Relaxed structures from a DFT study of SiHN(C(CH3)(NCH3))(CH3) adsorbed on Rh(111)

They can include metastable forms and reference structures, such as a clean host or a free molecule. Learned potentials proposed many of the starting structures, and made any amorphous part.

A slab (C4H10N2Rh64Si), relaxed in rev-vdW-DF2 with the first 32 atoms held:
81
Lattice="10.7803 0 0 -5.3901 9.336 0 0 0 25" pbc="T T F"
Rh 0 1.556 6
Rh 2.695 1.556 6
Rh 5.39 1.556 6
Rh 8.085 1.556 6
Rh -1.347 3.89 6
Rh 1.347 3.89 6
Rh 4.043 3.89 6
Rh 6.738 3.89 6
Rh -2.695 6.224 6
Rh 0 6.224 6
Rh 2.695 6.224 6
Rh 5.39 6.224 6
Rh -4.043 8.558 6
Rh -1.348 8.558 6
Rh 1.348 8.558 6
Rh 4.043 8.558 6
Rh 1.347 0.778 8.2
Rh 4.043 0.778 8.2
Rh 6.738 0.778 8.2
Rh 9.433 0.778 8.2
Rh 0 3.112 8.2
Rh 2.695 3.112 8.2
Rh 5.39 3.112 8.2
Rh 8.085 3.112 8.2
Rh -1.347 5.446 8.2
Rh 1.347 5.446 8.2
Rh 4.043 5.446 8.2
Rh 6.738 5.446 8.2
Rh -2.695 7.78 8.2
Rh 0 7.78 8.2
Rh 2.695 7.78 8.2
Rh 5.39 7.78 8.2
Rh 2.689 0.005 10.361
Rh 5.382 0.009 10.365
Rh 8.081 0.003 10.362
Rh 10.778 -0.001 10.359
Rh 1.345 2.341 10.364
Rh 4.043 2.343 10.37
Rh 6.727 2.338 10.359
Rh 9.423 2.343 10.363
Rh -2.702 4.69 10.379
Rh -0.009 4.673 10.369
Rh 2.694 4.676 10.358
Rh 5.388 4.668 10.384
Rh -1.375 6.995 10.393
Rh 1.342 7.003 10.36
Rh 4.058 6.991 10.385
Rh 6.73 6.997 10.388
Rh 8.085 1.544 12.533
Rh -0.006 1.563 12.526
Rh 2.682 1.563 12.536
Rh 5.384 1.551 12.544
Rh -1.334 3.882 12.532
Rh 1.34 3.891 12.535
Rh -0.001 6.23 12.523
Rh 2.658 6.24 12.518
Rh -4.053 8.597 12.518
Rh -1.351 8.58 12.518
Rh 1.336 8.568 12.529
Rh 4.025 8.58 12.524
Rh 6.806 3.848 12.569
Rh 3.981 3.882 12.608
Rh 5.372 6.275 12.617
Rh -2.704 6.229 12.671
Si 5.442 4.241 14.337
N -2.913 6.367 14.731
N 5.531 6.104 14.813
H -0.864 5.992 14.91
H 3.442 6.071 15
C -1.646 6.549 15.45
C 6.744 6.523 15.383
C 4.299 6.526 15.519
H -1.349 7.612 15.461
H 4.175 7.619 15.469
H 5.397 3.671 15.735
H -1.696 6.156 16.476
H 4.293 6.185 16.567
C -4.089 7.139 16.754
H 5.95 7.95 16.763
H -3.127 7.565 17.045
H 6.382 6.404 17.515

A slab (C4H10N2Rh64Si), relaxed in rev-vdW-DF2 with the first 32 atoms held:
81
Lattice="10.7803 0 0 -5.3901 9.336 0 0 0 25" pbc="T T F"
Rh 0 1.556 6
Rh 2.695 1.556 6
Rh 5.39 1.556 6
Rh 8.085 1.556 6
Rh -1.347 3.89 6
Rh 1.347 3.89 6
Rh 4.043 3.89 6
Rh 6.738 3.89 6
Rh -2.695 6.224 6
Rh 0 6.224 6
Rh 2.695 6.224 6
Rh 5.39 6.224 6
Rh -4.043 8.558 6
Rh -1.348 8.558 6
Rh 1.348 8.558 6
Rh 4.043 8.558 6
Rh 1.347 0.778 8.2
Rh 4.043 0.778 8.2
Rh 6.738 0.778 8.2
Rh 9.433 0.778 8.2
Rh 0 3.112 8.2
Rh 2.695 3.112 8.2
Rh 5.39 3.112 8.2
Rh 8.085 3.112 8.2
Rh -1.347 5.446 8.2
Rh 1.347 5.446 8.2
Rh 4.043 5.446 8.2
Rh 6.738 5.446 8.2
Rh -2.695 7.78 8.2
Rh 0 7.78 8.2
Rh 2.695 7.78 8.2
Rh 5.39 7.78 8.2
Rh 2.7 -0.001 10.354
Rh 5.382 0.002 10.366
Rh 8.083 0.001 10.372
Rh 1.356 2.33 10.382
Rh 4.038 2.338 10.367
Rh 6.701 2.326 10.412
Rh 9.423 2.329 10.368
Rh -0.011 4.666 10.36
Rh 2.696 4.676 10.363
Rh 5.395 4.682 10.376
Rh 8.071 4.655 10.35
Rh -4.042 7.007 10.389
Rh -1.36 7.003 10.359
Rh 1.342 7.006 10.369
Rh 4.051 7.013 10.366
Rh -5.372 9.325 10.392
Rh -0.026 1.593 12.525
Rh 8.047 1.557 12.544
Rh -1.358 3.878 12.536
Rh 1.333 3.922 12.525
Rh 6.728 3.882 12.537
Rh 4.044 3.964 12.524
Rh 0.016 6.218 12.53
Rh 2.707 6.245 12.533
Rh 1.358 8.553 12.534
Rh 4.017 8.588 12.54
Rh 2.681 1.653 12.572
Rh -2.621 6.162 12.572
Rh 5.385 6.251 12.639
Rh -1.327 8.51 12.554
Rh -4.037 8.668 12.615
Rh 5.316 1.526 12.684
N 3.804 1.172 14.229
Si -3.815 6.962 14.329
C -1.818 9.087 14.476
N -3.261 8.722 14.625
H 4.175 3.088 15.022
H 1.257 1.224 15.27
C 4.037 2.06 15.386
H 0.093 8.739 15.429
H -1.035 7.368 15.519
C 1.342 0.175 15.594
C -0.963 8.464 15.565
H -5.064 9.097 15.649
H 6.582 6.536 15.722
H 4.946 1.758 15.931
H 3.18 2.042 16.078
H 1.806 0.121 16.594
H -1.288 8.792 16.571

A slab (C4H10N2Rh64Si), relaxed in rev-vdW-DF2 with the first 32 atoms held:
81
Lattice="10.7803 0 0 -5.3901 9.336 0 0 0 25" pbc="T T F"
Rh 0 1.556 6
Rh 2.695 1.556 6
Rh 5.39 1.556 6
Rh 8.085 1.556 6
Rh -1.347 3.89 6
Rh 1.347 3.89 6
Rh 4.043 3.89 6
Rh 6.738 3.89 6
Rh -2.695 6.224 6
Rh 0 6.224 6
Rh 2.695 6.224 6
Rh 5.39 6.224 6
Rh -4.043 8.558 6
Rh -1.348 8.558 6
Rh 1.348 8.558 6
Rh 4.043 8.558 6
Rh 1.347 0.778 8.2
Rh 4.043 0.778 8.2
Rh 6.738 0.778 8.2
Rh 9.433 0.778 8.2
Rh 0 3.112 8.2
Rh 2.695 3.112 8.2
Rh 5.39 3.112 8.2
Rh 8.085 3.112 8.2
Rh -1.347 5.446 8.2
Rh 1.347 5.446 8.2
Rh 4.043 5.446 8.2
Rh 6.738 5.446 8.2
Rh -2.695 7.78 8.2
Rh 0 7.78 8.2
Rh 2.695 7.78 8.2
Rh 5.39 7.78 8.2
Rh 2.697 0.004 10.363
Rh 8.074 0.008 10.386
Rh 10.77 0.004 10.36
Rh 1.341 2.337 10.363
Rh 4.045 2.34 10.359
Rh 6.728 2.336 10.384
Rh 9.407 2.329 10.386
Rh -0.007 4.674 10.359
Rh 2.697 4.67 10.366
Rh 5.387 4.663 10.368
Rh 8.08 4.664 10.36
Rh -1.351 7.007 10.367
Rh 1.345 7.028 10.393
Rh 4.038 7.006 10.362
Rh 6.734 7.002 10.363
Rh 0.012 9.333 10.383
Rh 0.012 1.562 12.525
Rh 2.666 1.563 12.532
Rh -1.338 3.909 12.518
Rh 1.339 3.896 12.53
Rh 4.019 3.901 12.541
Rh -2.705 6.227 12.534
Rh -0.01 6.223 12.519
Rh 2.703 6.216 12.524
Rh 5.387 6.234 12.535
Rh 4.064 8.543 12.52
Rh -4.049 8.56 12.526
Rh -1.38 8.554 12.532
Rh 5.303 1.525 12.573
Rh 8.125 1.538 12.618
Rh 6.741 3.947 12.61
Rh 1.343 8.564 12.666
Si 6.324 2.507 14.342
N 1.549 8.676 14.73
N 7.888 1.49 14.811
H 0.196 7.091 14.903
H -1.865 3.311 15
C 7.636 0.232 15.384
C 1.069 7.486 15.445
H -0.901 1.895 15.47
C 8.873 2.34 15.518
H 1.84 6.696 15.456
H 5.854 2.824 15.743
H 0.753 7.725 16.472
H 8.58 2.518 16.566
H 9.271 0.188 16.758
C 2.804 9.304 16.755
H 2.678 8.261 17.051
H 7.726 0.615 17.514

A slab (C4H10N2Rh64Si), relaxed in rev-vdW-DF2 with the first 32 atoms held:
81
Lattice="10.7803 0 0 -5.3901 9.336 0 0 0 25" pbc="T T F"
Rh 0 1.556 6
Rh 2.695 1.556 6
Rh 5.39 1.556 6
Rh 8.085 1.556 6
Rh -1.347 3.89 6
Rh 1.347 3.89 6
Rh 4.043 3.89 6
Rh 6.738 3.89 6
Rh -2.695 6.224 6
Rh 0 6.224 6
Rh 2.695 6.224 6
Rh 5.39 6.224 6
Rh -4.043 8.558 6
Rh -1.348 8.558 6
Rh 1.348 8.558 6
Rh 4.043 8.558 6
Rh 1.347 0.778 8.2
Rh 4.043 0.778 8.2
Rh 6.738 0.778 8.2
Rh 9.433 0.778 8.2
Rh 0 3.112 8.2
Rh 2.695 3.112 8.2
Rh 5.39 3.112 8.2
Rh 8.085 3.112 8.2
Rh -1.347 5.446 8.2
Rh 1.347 5.446 8.2
Rh 4.043 5.446 8.2
Rh 6.738 5.446 8.2
Rh -2.695 7.78 8.2
Rh 0 7.78 8.2
Rh 2.695 7.78 8.2
Rh 5.39 7.78 8.2
Rh -0.004 0.009 10.368
Rh 2.692 0.011 10.368
Rh 5.382 0.002 10.361
Rh 8.082 0.005 10.369
Rh -1.317 2.317 10.412
Rh 1.337 2.341 10.374
Rh 4.012 2.322 10.401
Rh 6.735 2.334 10.371
Rh -0.014 4.672 10.37
Rh 2.67 4.665 10.384
Rh 5.377 4.661 10.36
Rh 8.082 4.668 10.351
Rh -4.042 7.003 10.359
Rh -1.354 6.999 10.365
Rh 1.345 7.002 10.357
Rh 4.033 7.008 10.362
Rh 8.057 1.548 12.544
Rh 5.373 1.556 12.535
Rh 4.049 3.907 12.523
Rh 6.707 3.896 12.534
Rh -2.724 6.233 12.533
Rh 5.377 6.224 12.526
Rh 2.707 6.253 12.527
Rh -4.052 8.51 12.483
Rh -1.341 8.562 12.527
Rh 1.339 8.567 12.536
Rh 4.023 8.564 12.529
Rh 2.699 1.574 12.647
Rh -1.451 3.877 12.573
Rh 1.364 3.925 12.568
Rh 0.003 6.29 12.591
Rh -0.013 1.574 12.76
N 1.462 1.325 14.341
Si -0.414 4.896 14.349
N 0.942 3.66 14.633
C 0.492 2.272 14.681
H -2.987 8.844 14.84
C 1.642 0.184 15.258
H 2.894 3.321 15.403
H 2.337 5.015 15.442
H -4.678 8.953 15.419
C 2.025 3.971 15.589
H 9.846 0.97 15.676
H -1.323 2.694 15.745
H -0.809 5.309 15.745
C -0.498 1.97 15.786
H 2.006 0.565 16.229
H 1.668 3.839 16.626
H -0.019 2.043 16.78

A slab (C4H10N2Rh64Si), relaxed in rev-vdW-DF2 with the first 32 atoms held:
81
Lattice="10.7803 0 0 -5.3901 9.336 0 0 0 25" pbc="T T F"
Rh 0 1.556 6
Rh 2.695 1.556 6
Rh 5.39 1.556 6
Rh 8.085 1.556 6
Rh -1.347 3.89 6
Rh 1.347 3.89 6
Rh 4.043 3.89 6
Rh 6.738 3.89 6
Rh -2.695 6.224 6
Rh 0 6.224 6
Rh 2.695 6.224 6
Rh 5.39 6.224 6
Rh -4.043 8.558 6
Rh -1.348 8.558 6
Rh 1.348 8.558 6
Rh 4.043 8.558 6
Rh 1.347 0.778 8.2
Rh 4.043 0.778 8.2
Rh 6.738 0.778 8.2
Rh 9.433 0.778 8.2
Rh 0 3.112 8.2
Rh 2.695 3.112 8.2
Rh 5.39 3.112 8.2
Rh 8.085 3.112 8.2
Rh -1.347 5.446 8.2
Rh 1.347 5.446 8.2
Rh 4.043 5.446 8.2
Rh 6.738 5.446 8.2
Rh -2.695 7.78 8.2
Rh 0 7.78 8.2
Rh 2.695 7.78 8.2
Rh 5.39 7.78 8.2
Rh 4.027 2.325 10.334
Rh 1.329 7 10.338
Rh -0.004 0.01 10.365
Rh 2.682 0.006 10.364
Rh 5.383 0.002 10.357
Rh -1.345 2.342 10.371
Rh 6.733 2.343 10.362
Rh 1.349 2.357 10.39
Rh -2.692 4.67 10.365
Rh 0.015 4.667 10.387
Rh 2.693 4.673 10.378
Rh 5.39 4.699 10.393
Rh -1.353 6.997 10.364
Rh 4.058 6.992 10.398
Rh 6.717 6.996 10.391
Rh 2.696 9.335 10.363
Rh 2.712 1.526 12.534
Rh 5.395 1.532 12.529
Rh 8.075 1.562 12.526
Rh 4.161 3.795 12.502
Rh 6.768 3.889 12.535
Rh -2.7 6.216 12.524
Rh -0.037 6.272 12.529
Rh 2.652 6.383 12.523
Rh -4.058 8.56 12.515
Rh -1.363 8.562 12.524
Rh 1.32 8.593 12.529
Rh 4.039 8.601 12.536
Rh 0.004 1.548 12.559
Rh -1.366 3.911 12.568
Rh 1.363 3.904 12.706
Rh 5.338 6.207 12.867
H -0.011 3.123 13.594
Si 2.981 4.834 14.099
H -4.158 8.075 14.716
N 5.479 6.33 14.977
H -3.218 6.67 15.274
C 6.594 7.191 15.383
N 3.65 5.037 15.719
C 4.817 5.723 15.944
H 1.968 4.003 16.389
H -4.292 7.579 16.406
C 2.908 4.391 16.808
H 3.458 3.538 17.233
C 5.327 5.74 17.367
H 6.421 5.702 17.386
H 2.653 5.103 17.607
H 4.952 4.88 17.928
H 5.007 6.651 17.898
